Relaxed structures from a DFT study of AlHI adsorbed on Al/Ni-terminated NiAl(110)

They can include metastable forms and reference structures, such as a clean host or a free molecule. Learned potentials proposed many of the starting structures, and made any amorphous part.

A slab (Al33HINi32), relaxed in rev-vdW-DF2 with the first 32 atoms held:
67
Lattice="9.9787 0 0 -3.3262 9.408 0 0 0 22.5" pbc="T T F"
Ni 0 0 6
Al 2.495 0 6
Ni 4.989 0 6
Al 7.484 0 6
Al -0.832 2.352 6
Ni 1.663 2.352 6
Al 4.158 2.352 6
Ni 6.652 2.352 6
Ni -1.663 4.704 6
Al 0.832 4.704 6
Ni 3.326 4.704 6
Al 5.821 4.704 6
Al -2.495 7.056 6
Ni 0 7.056 6
Al 2.495 7.056 6
Ni 4.989 7.056 6
Al 0.832 1.176 8.037
Ni 3.326 1.176 8.037
Al 5.821 1.176 8.037
Ni 8.316 1.176 8.037
Ni 0 3.528 8.037
Al 2.495 3.528 8.037
Ni 4.989 3.528 8.037
Al 7.484 3.528 8.037
Al -0.832 5.88 8.037
Ni 1.663 5.88 8.037
Al 4.158 5.88 8.037
Ni 6.653 5.88 8.037
Ni -1.663 8.232 8.037
Al 0.832 8.232 8.037
Ni 3.326 8.232 8.037
Al 5.821 8.232 8.037
Al -0.829 2.352 10.042
Ni 6.641 2.364 10.036
Ni -1.661 4.703 10.034
Ni 3.342 4.696 10.036
Ni -0.008 7.058 10.03
Al 2.494 7.058 10.042
Ni 4.988 7.057 10.034
Ni -3.321 9.401 10.03
Al 2.502 0.009 10.088
Ni 4.975 0.015 10.071
Al 7.486 0 10.051
Ni 1.683 2.343 10.069
Al 4.149 2.338 10.09
Al 0.831 4.705 10.051
Al 5.826 4.711 10.063
Al 7.478 7.047 10.051
Ni 8.347 1.179 11.967
Ni -0.02 3.523 11.971
Ni 4.999 3.54 12.032
Ni 1.657 5.909 11.967
Ni 6.658 5.887 11.993
Ni -1.694 8.188 11.964
Ni 3.33 8.21 11.971
Al 0.812 1.172 12.147
Al 5.905 1.15 12.113
Al 2.444 3.596 12.113
Al 0.835 8.21 12.147
Ni 3.303 1.14 12.2
Al 7.483 3.526 12.175
Al -0.833 5.874 12.175
Al 4.157 5.876 12.175
Al 5.817 8.228 12.175
H 3.17 0.939 13.737
Al 4.235 2.459 13.95
I 4.386 2.678 16.42

A slab (Al33HINi32), relaxed in rev-vdW-DF2 with the first 32 atoms held:
67
Lattice="9.9787 0 0 -3.3262 9.408 0 0 0 22.5" pbc="T T F"
Ni 0 0 6
Al 2.495 0 6
Ni 4.989 0 6
Al 7.484 0 6
Al -0.832 2.352 6
Ni 1.663 2.352 6
Al 4.158 2.352 6
Ni 6.652 2.352 6
Ni -1.663 4.704 6
Al 0.832 4.704 6
Ni 3.326 4.704 6
Al 5.821 4.704 6
Al -2.495 7.056 6
Ni 0 7.056 6
Al 2.495 7.056 6
Ni 4.989 7.056 6
Al 0.832 1.176 8.037
Ni 3.326 1.176 8.037
Al 5.821 1.176 8.037
Ni 8.316 1.176 8.037
Ni 0 3.528 8.037
Al 2.495 3.528 8.037
Ni 4.989 3.528 8.037
Al 7.484 3.528 8.037
Al -0.832 5.88 8.037
Ni 1.663 5.88 8.037
Al 4.158 5.88 8.037
Ni 6.653 5.88 8.037
Ni -1.663 8.232 8.037
Al 0.832 8.232 8.037
Ni 3.326 8.232 8.037
Al 5.821 8.232 8.037
Al 2.492 0.006 10.039
Al 7.479 0.003 10.034
Ni 6.658 2.349 10.035
Ni 1.652 2.355 10.034
Ni 3.32 4.714 10.033
Al 5.814 4.704 10.039
Ni 8.312 4.692 10.032
Ni 0.01 7.063 10.032
Ni 1.668 9.404 10.035
Al 4.141 2.364 10.052
Al 9.143 2.352 10.072
Al 0.826 4.708 10.066
Al -2.485 7.049 10.065
Al 2.494 7.06 10.072
Ni 4.986 7.074 10.069
Ni 6.634 9.405 10.069
Ni 8.256 1.132 12.024
Ni 3.285 1.181 11.97
Ni -0.013 3.537 11.993
Ni 4.971 3.565 11.97
Ni 6.631 5.833 11.961
Ni 1.65 5.889 11.993
Ni -1.626 8.268 11.962
Ni 3.347 8.303 12.024
Al 5.743 1.231 12.098
Al -0.838 5.885 12.147
Al 0.801 1.197 12.165
Al 2.478 3.54 12.167
Al 7.477 3.509 12.181
Al 4.128 5.901 12.165
Al 0.847 8.245 12.181
Al 5.88 8.19 12.188
Al 7.454 0.021 14.056
I 6.149 8 15.096
H 6.668 0.577 15.323

A slab (Al33HINi32), relaxed in rev-vdW-DF2 with the first 32 atoms held:
67
Lattice="9.9787 0 0 -3.3262 9.408 0 0 0 22.5" pbc="T T F"
Ni 0 0 6
Al 2.495 0 6
Ni 4.989 0 6
Al 7.484 0 6
Al -0.832 2.352 6
Ni 1.663 2.352 6
Al 4.158 2.352 6
Ni 6.652 2.352 6
Ni -1.663 4.704 6
Al 0.832 4.704 6
Ni 3.326 4.704 6
Al 5.821 4.704 6
Al -2.495 7.056 6
Ni 0 7.056 6
Al 2.495 7.056 6
Ni 4.989 7.056 6
Al 0.832 1.176 8.037
Ni 3.326 1.176 8.037
Al 5.821 1.176 8.037
Ni 8.316 1.176 8.037
Ni 0 3.528 8.037
Al 2.495 3.528 8.037
Ni 4.989 3.528 8.037
Al 7.484 3.528 8.037
Al -0.832 5.88 8.037
Ni 1.663 5.88 8.037
Al 4.158 5.88 8.037
Ni 6.653 5.88 8.037
Ni -1.663 8.232 8.037
Al 0.832 8.232 8.037
Ni 3.326 8.232 8.037
Al 5.821 8.232 8.037
Ni 6.651 2.346 10.034
Ni -1.658 4.707 10.034
Al 0.843 4.703 10.038
Ni 3.331 4.694 10.037
Ni 0.001 7.059 10.037
Ni 5 7.055 10.037
Al -0.823 9.402 10.036
Ni 1.66 9.406 10.037
Al 4.163 9.398 10.038
Ni 0.027 0.011 10.08
Ni 1.662 2.323 10.08
Al 4.164 2.355 10.057
Al 9.138 2.358 10.057
Al 5.826 4.7 10.064
Al 2.509 7.045 10.054
Al 7.484 7.049 10.057
Ni 3.348 1.12 11.984
Ni 8.268 1.155 11.953
Ni 5.002 3.522 11.987
Ni 0.004 3.58 11.953
Ni 1.684 5.847 11.972
Ni 6.662 5.87 11.987
Ni -1.603 8.23 11.984
Ni 3.364 8.223 11.972
Al 0.897 8.185 12.139
Al 0.731 1.247 12.248
Al 5.815 1.163 12.173
Al 2.515 3.5 12.169
Al 7.49 3.524 12.165
Al -0.822 5.89 12.173
Al 4.174 5.869 12.168
Al 5.854 8.222 12.168
Al 2.356 0.098 13.935
H 0.93 1.108 14.017
I -0.269 9.009 16.273
